Relaxed structures: P63/mmc NbSe2(0001) on P-3m1 CaZn2P2(0001)

4 cells of NbSe2(0001) on 3 of CaZn2P2(0001), with [2-1-10] along [1-100]; the film is strained by +0.0% and +0.0% in the plane and +0.1% along its normal. The learned potential PET-MAD placed the film on the substrate, for up to three pairs of terminations. DFT then relaxed up to 6 Å on each side of the interface, with the rest of the substrate held and the rest of the film rigid, and the same atoms of each slab alone.

The interface (12 Ca, 8 Nb, 24 P, 16 Se and 24 Zn atoms), relaxed in r2SCAN+rVV10:
84
Lattice="0 6.9347 0 -6.0056 -3.4673 0 0 0 50.4" pbc="T T F"
Zn -4.005 -2.311 6.639
Zn -2.003 1.157 6.639
Zn -0.001 4.624 6.639
P -2.005 -1.156 6.995
P -4.006 2.311 6.995
P -0.003 2.312 6.995
Ca -4.005 0 8.907
Ca -0.001 0 8.907
Ca -2.003 3.467 8.907
P -4.004 -2.312 10.678
P -2.002 1.155 10.678
P 0 4.622 10.678
Zn -2.002 -1.156 11.374
Zn -4.004 2.312 11.374
Zn 0 2.312 11.374
Zn -4.004 -2.312 13.182
Zn -2.002 1.156 13.182
Zn 0 4.623 13.182
P -2.002 -1.156 13.887
P -4.004 2.312 13.887
P 0 2.312 13.887
Ca -4.004 0 15.673
Ca 0 0 15.673
Ca -2.002 3.467 15.673
P -4.004 -2.312 17.46
P -2.002 1.156 17.46
P 0 4.623 17.46
Zn -2.002 -1.156 18.164
Zn -4.004 2.312 18.164
Zn 0 2.312 18.164
Zn -4.004 -2.312 19.972
Zn -2.002 1.156 19.972
Zn 0 4.623 19.972
P -2.002 -1.156 20.677
P -4.004 2.312 20.677
P 0 2.312 20.677
Ca -4.004 0 22.463
Ca 0 0 22.463
Ca -2.002 3.467 22.463
P -4.004 -2.312 24.25
P -2.002 1.156 24.25
P 0 4.623 24.25
Zn -2.002 -1.156 24.955
Zn -4.004 2.312 24.955
Zn 0 2.312 24.955
Zn -4.004 -2.312 26.762
Zn -2.002 1.156 26.762
Zn 0 4.623 26.762
P -2.008 -1.155 27.445
P -4.009 2.312 27.446
P -0.006 2.312 27.444
Ca -4.026 -0.003 29.274
Ca -2.001 3.473 29.273
Ca -0.014 6.924 29.274
P -4.019 -2.316 31.021
P -2.017 1.153 31.002
P -0.025 4.612 31.145
Zn -3.993 2.325 31.613
Zn -2.074 -1.121 31.677
Zn -0.025 2.25 31.686
Se -2.976 2.909 34.205
Se -5.974 -2.238 34.296
Se -2.911 -0.56 34.299
Se -5.967 1.21 34.368
Nb -2.013 1.274 35.944
Nb -4.955 -0.52 35.955
Nb -4.885 2.916 35.955
Nb -1.986 4.574 35.96
Se -5.969 -2.272 37.567
Se -2.938 -0.545 37.574
Se -5.972 1.209 37.618
Se -2.967 2.916 37.674
Se -3.971 -2.25 40.639
Se -0.968 -0.517 40.639
Se -3.971 1.217 40.639
Se -0.968 2.951 40.639
Nb -4.972 -0.517 42.288
Nb -1.97 1.216 42.288
Nb -4.972 2.95 42.288
Nb -1.97 4.684 42.288
Se -3.973 -2.251 43.957
Se -0.97 -0.517 43.957
Se -3.973 1.217 43.957
Se -0.97 2.95 43.957

The strained slab of P63/mmc NbSe2(0001) alone (8 Nb and 16 Se atoms), relaxed in r2SCAN+rVV10:
24
Lattice="0 6.9347 0 -6.0056 -3.4673 0 0 0 23.04" pbc="T T F"
Se -6.002 -2.274 6.695
Se -2.999 -0.54 6.695
Se -6.002 1.194 6.695
Se -2.999 2.927 6.695
Nb -5.005 -0.546 8.365
Nb -2.002 1.187 8.365
Nb -5.005 2.921 8.365
Nb -2.002 4.654 8.365
Se -6.001 -2.272 10.019
Se -2.998 -0.539 10.019
Se -6.001 1.195 10.019
Se -2.998 2.929 10.019
Se -3.994 -2.269 12.992
Se -0.992 -0.535 12.992
Se -3.994 1.198 12.992
Se -0.992 2.932 12.992
Nb -4.996 -0.536 14.641
Nb -1.993 1.197 14.641
Nb -4.996 2.931 14.641
Nb -1.993 4.665 14.641
Se -3.996 -2.27 16.31
Se -0.994 -0.536 16.31
Se -3.996 1.198 16.31
Se -0.994 2.931 16.31
